Relaxed surfaces of BFe7P8O32 (P1)

Miller indices refer to the conventional cell with roughly a = 8.7 Å, b = 9.3 Å, c = 9.4 Å, alpha = 90.0°, beta = 90.0°, gamma = 90.0°. A slab's termination, or an adsorbate's site, needn't be the most stable one. Unless it was free, the lattice is the bulk crystal's, which may come from another functional.

A (001) slab (2 B, 14 Fe, 64 O and 16 P atoms, net moment 10 μB), relaxed in r2SCAN+U with the first 48 atoms held:
96
Lattice="8.5866 0 0 0.1077 8.9699 0 0 0 32.1521" pbc="T T F"
O 4.498 1.358 11.643
O 0.087 5.788 11.796
O 2.019 1.035 12.018
O 2.582 5.756 11.974
Fe 4.082 6.832 12.015
Fe 0.639 2.29 12.119
P 3.415 0.879 12.627
P 1.283 5.365 12.671
O 5.532 5.951 12.807
O 1.298 3.852 12.868
O 3.762 8.381 12.987
O 7.884 1.822 13.328
O 3.505 1.691 13.92
O 5.583 3.791 14.046
O 1.172 6.04 14.045
O 7.982 8.448 14.073
P 5.57 5.311 14.2
P 7.745 0.926 14.557
Fe 4.938 2.298 14.94
O 6.833 5.731 14.948
Fe 8.318 6.838 14.934
O 4.312 5.744 14.98
O 6.372 1.131 15.196
O 0.294 1.225 15.555
O 4.212 2.702 16.597
Fe 3.773 6.16 16.722
O 0.089 7.364 16.689
O 2.587 7.608 16.837
B 0.601 1.632 16.927
O 1.692 2.62 16.854
O 8.002 2.257 17.522
P 3.007 3.124 17.451
O 2.947 4.657 17.501
O 5.355 6.772 17.528
P 1.252 7.917 17.529
O 1.019 0.467 17.729
O 5.353 0.119 18.503
O 8.107 4.521 18.615
P 7.749 3.043 18.825
P 5.537 7.588 18.814
O 3.247 2.541 18.851
O 1.188 7.231 18.9
O 6.26 2.93 19.163
Fe 4.859 1.702 19.385
Fe 8.375 6.137 19.539
O 6.883 7.256 19.462
O 4.398 7.214 19.774
O 8.599 2.446 19.944
O 2.102 7.507 7.246
O 4.029 2.375 7.948
O 1.512 2.779 7.893
O 5.075 6.999 8.041
O 8.166 7.415 8.023
B 0.584 1.806 8.128
O 7.851 2.23 8.188
O 2.972 4.714 8.169
P 0.973 7.913 8.204
O 0.968 0.511 8.322
Fe 3.241 6.519 8.446
P 2.901 3.222 8.504
O 8.034 4.612 9.105
O 5.49 0.233 9.222
P 7.555 3.201 9.416
P 5.459 7.707 9.352
O 1.445 7.231 9.552
O 6.086 3.173 9.746
Fe 4.683 1.885 9.815
O 2.939 2.96 10.009
Fe 8.271 6.283 9.964
O 6.578 7.085 10.181
O 4.125 7.354 10.165
O 8.415 2.564 10.498
O 4.627 1.203 21.2
O 2.506 5.756 21.255
O 2.106 1.036 21.377
O 8.611 5.746 21.381
Fe 4.114 6.705 21.609
Fe 0.576 2.101 21.726
O 6.095 6.306 22.045
P 3.395 0.784 22.125
O 7.283 1.215 22.119
P 1.361 5.254 22.108
O 1.347 3.748 22.191
O 5.892 3.823 22.51
O 3.653 8.285 22.479
Fe 5.562 2.061 22.936
P 5.669 5.22 23.117
Fe 7.895 6.559 23.212
O 3.718 1.656 23.343
O 4.209 5.522 23.328
O 1.123 5.932 23.462
P 7.75 0.838 23.597
O 0.528 1.488 23.658
O 7.897 8.298 23.793
O 6.704 5.453 24.232
O 6.611 1.453 24.428
